Relaxed crystal structures

RbLuTe2 (R-3m), relaxed in r2SCAN+rVV10:
{"group": "R-3m", "cell": {"a": 4.409, "c": 25.271}, "sites": [["Rb", "3a", 0, 0, 0], ["Lu", "3b", 0, 0, 0.5], ["Te", "6c", 0, 0, 0.2327]]}

Lu2O2Te (I4/mmm), relaxed in r2SCAN+rVV10:
{"group": "I4/mmm", "cell": {"a": 3.832, "c": 12.132}, "sites": [["Lu", "4e", 0, 0, 0.3372], ["O", "4d", 0, 0.5, 0.25], ["Te", "2a", 0, 0, 0]]}

RbLuTeS (R3m), relaxed in r2SCAN+rVV10:
{"group": "R3m", "cell": {"a": 4.163, "c": 24.166}, "sites": [["Rb", "3a", 0, 0, 0], ["Lu", "3a", 0, 0, 0.4846], ["Te", "3a", 0, 0, 0.2255], ["S", "3a", 0, 0, 0.7627]]}

Rb2Lu2TeS3 (R3m), relaxed in r2SCAN+rVV10:
{"group": "R3m", "cell": {"a": 4.056, "c": 46.989}, "sites": [["Rb", "3a", 0, 0, 0], ["Rb", "3a", 0, 0, 0.4924], ["Lu", "3a", 0, 0, 0.7462], ["Lu", "3a", 0, 0, 0.2381], ["Te", "3a", 0, 0, 0.6104], ["S", "3a", 0, 0, 0.3829], ["S", "3a", 0, 0, 0.1096], ["S", "3a", 0, 0, 0.8755]]}

Lu2O2Te (P-3m1), relaxed in r2SCAN+rVV10:
{"group": "P-3m1", "cell": {"a": 3.801, "c": 7.041}, "sites": [["Lu", "2d", "1/3", "2/3", 0.3056], ["O", "2d", "1/3", "2/3", 0.6196], ["Te", "1a", 0, 0, 0]]}

Lu2CTe (R-3m), relaxed in r2SCAN:
{"group": "R-3m", "cell": {"a": 3.739, "c": 20.401}, "sites": [["Te", "3a", 0, 0, 0], ["C", "3b", 0, 0, 0.5], ["Lu", "6c", 0, 0, 0.2282]]}

LuTeCl (P3m1), relaxed in r2SCAN+rVV10:
{"group": "P3m1", "cell": {"a": 4.105, "c": 6.273}, "sites": [["Lu", "1a", 0, 0, 0], ["Te", "1b", "1/3", "2/3", 0.2682], ["Cl", "1c", "2/3", "1/3", 0.7695]]}

Rb3Lu3Te2S4 (P-3m1), relaxed in r2SCAN+rVV10:
{"group": "P-3m1", "cell": {"a": 4.094, "c": 23.71}, "sites": [["Rb", "1b", 0, 0, 0.5], ["Rb", "2d", "1/3", "2/3", 0.8134], ["Lu", "1a", 0, 0, 0], ["Lu", "2d", "1/3", "2/3", 0.3433], ["Te", "2d", "1/3", "2/3", 0.0755], ["S", "2c", 0, 0, 0.2845], ["S", "2d", "1/3", "2/3", 0.5979]]}

Rb3Lu3Te2S4 (R-3m), relaxed in r2SCAN+rVV10:
{"group": "R-3m", "cell": {"a": 4.091, "c": 71.159}, "sites": [["Rb", "3b", 0, 0, 0.5], ["Rb", "6c", 0, 0, 0.7288], ["Lu", "3a", 0, 0, 0], ["Lu", "6c", 0, 0, 0.1144], ["Te", "6c", 0, 0, 0.3585], ["S", "6c", 0, 0, 0.4281], ["S", "6c", 0, 0, 0.8007]]}
